Relaxed structures from a DFT study of atomic H adsorbed on Al/Ir-terminated IrAl(110) precovered with 3.9 Al per nm²

They can include metastable forms and reference structures, such as a clean host or a free molecule. Learned potentials proposed many of the starting structures, and made any amorphous part.

A slab (Al36Ir32), relaxed in rev-vdW-DF2 with the first 32 atoms held:
68
Lattice="10.4141 0 0 -3.4714 9.8185 0 0 0 22.5" pbc="T T F"
Ir 0.868 1.227 6
Al 3.471 1.227 6
Ir 6.075 1.227 6
Al 8.678 1.227 6
Al 0 3.682 6
Ir 2.603 3.682 6
Al 5.207 3.682 6
Ir 7.81 3.682 6
Ir -0.868 6.136 6
Al 1.736 6.136 6
Ir 4.339 6.136 6
Al 6.943 6.136 6
Al -1.736 8.591 6
Ir 0.868 8.591 6
Al 3.471 8.591 6
Ir 6.075 8.591 6
Al 0 0 8.126
Ir 2.603 0 8.126
Al 5.207 0 8.126
Ir 7.81 0 8.126
Ir -0.868 2.455 8.126
Al 1.736 2.455 8.126
Ir 4.339 2.455 8.126
Al 6.943 2.455 8.126
Al -1.736 4.909 8.126
Ir 0.868 4.909 8.126
Al 3.471 4.909 8.126
Ir 6.075 4.909 8.126
Ir -2.603 7.364 8.126
Al 0 7.364 8.126
Ir 2.603 7.364 8.126
Al 5.207 7.364 8.126
Ir 0.877 1.239 10.231
Al 3.472 1.227 10.245
Ir 6.066 1.215 10.232
Al 0 3.682 10.245
Ir 2.595 3.67 10.231
Ir 7.819 3.694 10.231
Ir -0.876 6.124 10.232
Ir 4.348 6.149 10.231
Al 6.943 6.136 10.245
Ir 0.877 8.603 10.231
Al 3.472 8.591 10.245
Ir 6.066 8.579 10.231
Al 8.679 1.227 10.276
Al 5.207 3.682 10.276
Al 1.736 6.136 10.276
Al -1.735 8.591 10.276
Al 0.001 0 12.323
Al 6.944 2.454 12.323
Al 3.472 4.909 12.323
Al 0.001 7.364 12.323
Ir 2.616 0.017 12.371
Ir 4.328 2.437 12.371
Ir -0.855 2.472 12.371
Ir 0.856 4.892 12.371
Ir 6.088 4.926 12.371
Ir 7.799 7.346 12.371
Ir 2.616 7.381 12.371
Ir 4.328 9.801 12.371
Al 5.208 0 12.583
Al 1.736 2.455 12.583
Al -1.735 4.909 12.583
Al 5.208 7.364 12.583
Al 8.68 1.227 14.269
Al 5.208 3.682 14.269
Al 1.737 6.136 14.269
Al -1.734 8.591 14.269

A slab (Al36Ir32), relaxed in rev-vdW-DF2 with the first 32 atoms held:
68
Lattice="10.4141 0 0 -3.4714 9.8185 0 0 0 22.5" pbc="T T F"
Ir 0.868 1.227 6
Al 3.471 1.227 6
Ir 6.075 1.227 6
Al 8.678 1.227 6
Al 0 3.682 6
Ir 2.603 3.682 6
Al 5.207 3.682 6
Ir 7.81 3.682 6
Ir -0.868 6.136 6
Al 1.736 6.136 6
Ir 4.339 6.136 6
Al 6.943 6.136 6
Al -1.736 8.591 6
Ir 0.868 8.591 6
Al 3.471 8.591 6
Ir 6.075 8.591 6
Al 0 0 8.126
Ir 2.603 0 8.126
Al 5.207 0 8.126
Ir 7.81 0 8.126
Ir -0.868 2.455 8.126
Al 1.736 2.455 8.126
Ir 4.339 2.455 8.126
Al 6.943 2.455 8.126
Al -1.736 4.909 8.126
Ir 0.868 4.909 8.126
Al 3.471 4.909 8.126
Ir 6.075 4.909 8.126
Ir -2.603 7.364 8.126
Al 0 7.364 8.126
Ir 2.603 7.364 8.126
Al 5.207 7.364 8.126
Ir 0.887 1.219 10.226
Al 3.463 1.229 10.241
Ir 6.074 1.227 10.24
Ir 2.595 3.67 10.231
Ir 7.796 3.698 10.226
Ir -0.877 6.125 10.232
Al 1.717 6.112 10.246
Ir 4.348 6.142 10.213
Al 6.946 6.13 10.241
Ir 0.869 8.601 10.214
Ir 6.074 8.591 10.24
Al 8.689 1.243 10.292
Al -0.009 3.67 10.288
Al 5.215 3.679 10.283
Al -1.741 8.598 10.283
Al 3.487 8.614 10.253
Ir -0.848 2.484 12.317
Al 3.473 4.916 12.324
Al 0.005 7.369 12.326
Ir 2.603 7.364 12.304
Ir 2.588 0.024 12.378
Al 5.153 0.034 12.441
Al 10.34 0.056 12.439
Al 7.018 2.405 12.439
Ir 4.32 2.453 12.363
Ir 0.895 4.948 12.412
Ir 6.101 4.905 12.378
Al 5.255 7.326 12.441
Ir 7.812 7.347 12.363
Ir 4.29 9.751 12.413
Al 1.718 2.478 12.588
Al -1.709 4.902 12.588
Al 5.166 3.696 14.257
Al -1.715 8.559 14.257
Al 1.794 6.205 14.382
Al 3.4 8.496 14.387

A slab (Al36Ir32), relaxed in rev-vdW-DF2 with the first 32 atoms held:
68
Lattice="10.4141 0 0 -3.4714 9.8185 0 0 0 22.5" pbc="T T F"
Ir 0.868 1.227 6
Al 3.471 1.227 6
Ir 6.075 1.227 6
Al 8.678 1.227 6
Al 0 3.682 6
Ir 2.603 3.682 6
Al 5.207 3.682 6
Ir 7.81 3.682 6
Ir -0.868 6.136 6
Al 1.736 6.136 6
Ir 4.339 6.136 6
Al 6.943 6.136 6
Al -1.736 8.591 6
Ir 0.868 8.591 6
Al 3.471 8.591 6
Ir 6.075 8.591 6
Al 0 0 8.126
Ir 2.603 0 8.126
Al 5.207 0 8.126
Ir 7.81 0 8.126
Ir -0.868 2.455 8.126
Al 1.736 2.455 8.126
Ir 4.339 2.455 8.126
Al 6.943 2.455 8.126
Al -1.736 4.909 8.126
Ir 0.868 4.909 8.126
Al 3.471 4.909 8.126
Ir 6.075 4.909 8.126
Ir -2.603 7.364 8.126
Al 0 7.364 8.126
Ir 2.603 7.364 8.126
Al 5.207 7.364 8.126
Ir 0.868 1.228 10.233
Al 3.471 1.228 10.236
Ir 6.075 1.227 10.233
Al 8.678 1.227 10.236
Ir 2.603 3.682 10.233
Ir 7.811 3.682 10.233
Ir -0.867 6.136 10.233
Al 1.736 6.137 10.237
Ir 4.339 6.136 10.233
Al 6.942 6.137 10.236
Ir 0.868 8.591 10.233
Ir 6.075 8.591 10.233
Al 0 3.682 10.28
Al 5.207 3.682 10.28
Al -1.736 8.592 10.28
Al 3.471 8.591 10.28
Al 5.157 0.034 12.431
Al 10.365 0.036 12.432
Al 1.785 2.42 12.431
Al 6.992 2.42 12.431
Ir -0.866 2.458 12.366
Ir 4.341 2.458 12.366
Ir 0.865 4.905 12.366
Al 3.422 4.944 12.431
Ir 6.073 4.905 12.366
Al 8.629 4.945 12.431
Al 0.049 7.329 12.431
Al 5.256 7.329 12.431
Ir -2.6 7.367 12.365
Ir 2.606 7.368 12.366
Ir -0.871 9.815 12.365
Ir 4.338 9.815 12.365
Al -0.001 3.681 14.272
Al 5.207 3.681 14.273
Al -1.736 8.591 14.273
Al 3.472 8.592 14.273

A slab (Al36Ir32), relaxed in rev-vdW-DF2 with the first 32 atoms held:
68
Lattice="10.4141 0 0 -3.4714 9.8185 0 0 0 22.5" pbc="T T F"
Ir 0.868 1.227 6
Al 3.471 1.227 6
Ir 6.075 1.227 6
Al 8.678 1.227 6
Al 0 3.682 6
Ir 2.603 3.682 6
Al 5.207 3.682 6
Ir 7.81 3.682 6
Ir -0.868 6.136 6
Al 1.736 6.136 6
Ir 4.339 6.136 6
Al 6.943 6.136 6
Al -1.736 8.591 6
Ir 0.868 8.591 6
Al 3.471 8.591 6
Ir 6.075 8.591 6
Al 0 0 8.126
Ir 2.603 0 8.126
Al 5.207 0 8.126
Ir 7.81 0 8.126
Ir -0.868 2.455 8.126
Al 1.736 2.455 8.126
Ir 4.339 2.455 8.126
Al 6.943 2.455 8.126
Al -1.736 4.909 8.126
Ir 0.868 4.909 8.126
Al 3.471 4.909 8.126
Ir 6.075 4.909 8.126
Ir -2.603 7.364 8.126
Al 0 7.364 8.126
Ir 2.603 7.364 8.126
Al 5.207 7.364 8.126
Ir 0.876 1.234 10.225
Al 3.471 1.227 10.222
Ir 6.067 1.221 10.224
Al 0.007 3.715 10.244
Ir 2.631 3.661 10.214
Ir 7.809 3.699 10.241
Ir 4.378 6.116 10.231
Ir -0.907 6.157 10.231
Ir 0.84 8.612 10.215
Al 3.464 8.559 10.244
Ir 6.076 8.574 10.241
Al 8.678 1.227 10.269
Al 5.213 3.694 10.284
Al 1.736 6.136 10.261
Al 6.942 6.136 10.322
Al -1.741 8.58 10.284
Al 0.005 0.009 12.329
Al 6.938 2.445 12.329
Ir 0.847 4.91 12.273
Ir 2.624 7.363 12.273
Ir 2.642 0.054 12.373
Ir 4.301 2.401 12.37
Ir -0.87 2.481 12.352
Al 1.681 2.517 12.446
Al 3.397 4.95 12.446
Ir 6.03 4.858 12.449
Al 0.074 7.323 12.446
Ir -2.559 7.415 12.448
Al 1.79 9.756 12.446
Ir 4.342 9.792 12.352
Al -1.742 4.931 12.574
Al 5.213 7.342 12.574
Al 8.679 1.227 14.245
Al 5.179 3.552 14.384
Al -1.71 8.719 14.384
Al 3.473 1.23 14.5

A slab (Al36HIr32), relaxed in rev-vdW-DF2 with the first 32 atoms held:
69
Lattice="10.4141 0 0 -3.4714 9.8185 0 0 0 22.5" pbc="T T F"
Ir 0.868 1.227 6
Al 3.471 1.227 6
Ir 6.075 1.227 6
Al 8.678 1.227 6
Al 0 3.682 6
Ir 2.603 3.682 6
Al 5.207 3.682 6
Ir 7.81 3.682 6
Ir -0.868 6.136 6
Al 1.736 6.136 6
Ir 4.339 6.136 6
Al 6.943 6.136 6
Al -1.736 8.591 6
Ir 0.868 8.591 6
Al 3.471 8.591 6
Ir 6.075 8.591 6
Al 0 0 8.126
Ir 2.603 0 8.126
Al 5.207 0 8.126
Ir 7.81 0 8.126
Ir -0.868 2.455 8.126
Al 1.736 2.455 8.126
Ir 4.339 2.455 8.126
Al 6.943 2.455 8.126
Al -1.736 4.909 8.126
Ir 0.868 4.909 8.126
Al 3.471 4.909 8.126
Ir 6.075 4.909 8.126
Ir -2.603 7.364 8.126
Al 0 7.364 8.126
Ir 2.603 7.364 8.126
Al 5.207 7.364 8.126
Ir 0.881 1.236 10.228
Al 3.471 1.227 10.242
Ir 6.061 1.219 10.228
Ir 2.593 3.672 10.232
Ir 7.814 3.698 10.228
Ir -0.874 6.123 10.232
Al 6.943 6.136 10.242
Ir 4.345 6.15 10.232
Ir 0.879 8.601 10.232
Ir 6.071 8.575 10.228
Al 8.678 1.227 10.282
Al -0.007 3.673 10.252
Al 5.208 3.681 10.278
Al 1.736 6.137 10.273
Al -1.736 8.591 10.278
Al 3.478 8.6 10.252
Al 10.408 0.004 12.341
Al 6.948 2.45 12.341
Al 3.469 4.911 12.316
Al 0.002 7.363 12.316
Ir 2.623 0.018 12.372
Ir 7.814 0.005 12.37
Ir 4.319 2.437 12.372
Ir 9.542 2.448 12.37
Ir 0.854 4.89 12.369
Ir 6.085 4.934 12.372
Ir 7.801 7.339 12.372
Ir 2.617 7.382 12.37
Al 5.232 0.011 12.584
Al 1.71 2.443 12.584
Al 8.676 4.881 12.584
Al 5.209 7.391 12.585
Al 8.677 1.227 14.315
Al 5.176 3.704 14.255
Al 1.735 6.135 14.251
Al -1.705 8.569 14.255
H 8.678 1.228 15.913

A slab (Al36HIr32), relaxed in rev-vdW-DF2 with the first 32 atoms held:
69
Lattice="10.4141 0 0 -3.4714 9.8185 0 0 0 22.5" pbc="T T F"
Ir 0.868 1.227 6
Al 3.471 1.227 6
Ir 6.075 1.227 6
Al 8.678 1.227 6
Al 0 3.682 6
Ir 2.603 3.682 6
Al 5.207 3.682 6
Ir 7.81 3.682 6
Ir -0.868 6.136 6
Al 1.736 6.136 6
Ir 4.339 6.136 6
Al 6.943 6.136 6
Al -1.736 8.591 6
Ir 0.868 8.591 6
Al 3.471 8.591 6
Ir 6.075 8.591 6
Al 0 0 8.126
Ir 2.603 0 8.126
Al 5.207 0 8.126
Ir 7.81 0 8.126
Ir -0.868 2.455 8.126
Al 1.736 2.455 8.126
Ir 4.339 2.455 8.126
Al 6.943 2.455 8.126
Al -1.736 4.909 8.126
Ir 0.868 4.909 8.126
Al 3.471 4.909 8.126
Ir 6.075 4.909 8.126
Ir -2.603 7.364 8.126
Al 0 7.364 8.126
Ir 2.603 7.364 8.126
Al 5.207 7.364 8.126
Ir 6.068 1.217 10.242
Ir 0.887 1.254 10.197
Ir 2.596 3.672 10.235
Ir 7.818 3.692 10.242
Ir -0.875 6.127 10.242
Ir 4.346 6.146 10.235
Ir 0.874 8.601 10.242
Ir 6.056 8.565 10.198
Al 3.474 1.223 10.254
Al 8.668 1.235 10.274
Al -0.005 3.683 10.254
Al 5.212 3.679 10.282
Al 1.731 6.14 10.282
Al 6.948 6.136 10.254
Al -1.725 8.584 10.274
Al 3.469 8.596 10.254
Al 0 0.001 12.152
Al 3.472 4.91 12.314
Ir 2.601 0.014 12.384
Ir 4.333 2.436 12.378
Al 6.971 2.436 12.387
Ir -0.853 2.457 12.384
Ir 0.853 4.897 12.378
Ir 6.091 4.922 12.378
Al -0.027 7.384 12.387
Ir 2.61 7.383 12.378
Ir 7.797 7.362 12.384
Ir 4.342 9.805 12.384
Al 5.207 0 12.577
Al 1.727 2.443 12.593
Al -1.735 4.91 12.577
Al 5.216 7.377 12.593
Al 9.054 0.961 14.261
Al 5.169 3.709 14.262
Al 1.774 6.11 14.262
Al -2.112 8.857 14.261
H -0.001 0.001 15.115

A slab (Al36HIr32), relaxed in rev-vdW-DF2 with the first 32 atoms held:
69
Lattice="10.4141 0 0 -3.4714 9.8185 0 0 0 22.5" pbc="T T F"
Ir 0.868 1.227 6
Al 3.471 1.227 6
Ir 6.075 1.227 6
Al 8.678 1.227 6
Al 0 3.682 6
Ir 2.603 3.682 6
Al 5.207 3.682 6
Ir 7.81 3.682 6
Ir -0.868 6.136 6
Al 1.736 6.136 6
Ir 4.339 6.136 6
Al 6.943 6.136 6
Al -1.736 8.591 6
Ir 0.868 8.591 6
Al 3.471 8.591 6
Ir 6.075 8.591 6
Al 0 0 8.126
Ir 2.603 0 8.126
Al 5.207 0 8.126
Ir 7.81 0 8.126
Ir -0.868 2.455 8.126
Al 1.736 2.455 8.126
Ir 4.339 2.455 8.126
Al 6.943 2.455 8.126
Al -1.736 4.909 8.126
Ir 0.868 4.909 8.126
Al 3.471 4.909 8.126
Ir 6.075 4.909 8.126
Ir -2.603 7.364 8.126
Al 0 7.364 8.126
Ir 2.603 7.364 8.126
Al 5.207 7.364 8.126
Ir 0.885 1.228 10.25
Ir 6.07 1.216 10.233
Ir 2.606 3.668 10.237
Ir 7.825 3.69 10.236
Ir -0.884 6.109 10.198
Ir 4.353 6.142 10.239
Ir 0.864 8.632 10.21
Ir 6.066 8.579 10.234
Al 3.466 1.225 10.271
Al 8.687 1.22 10.279
Al 0.011 3.68 10.253
Al 5.209 3.686 10.277
Al 1.754 6.13 10.274
Al 6.943 6.142 10.253
Al -1.753 8.591 10.277
Al 3.47 8.581 10.255
Al 0.018 7.359 12.146
Al 6.959 2.45 12.307
Ir 4.346 2.45 12.371
Ir -0.833 2.453 12.372
Ir 0.861 4.911 12.374
Al 3.449 4.93 12.4
Ir 6.093 4.928 12.374
Ir -2.585 7.341 12.386
Ir 2.611 7.366 12.384
Al -3.445 9.771 12.375
Ir 4.34 9.791 12.373
Al 1.749 2.477 12.522
Ir -0.823 9.803 12.469
Al -1.718 4.905 12.591
Al 5.215 7.358 12.582
Al 1.758 9.803 12.58
H 2.247 0.445 13.986
Al 8.639 1.255 14.259
Al 5.28 3.647 14.263
Al 1.275 6.454 14.287
Al -1.256 7.943 14.376
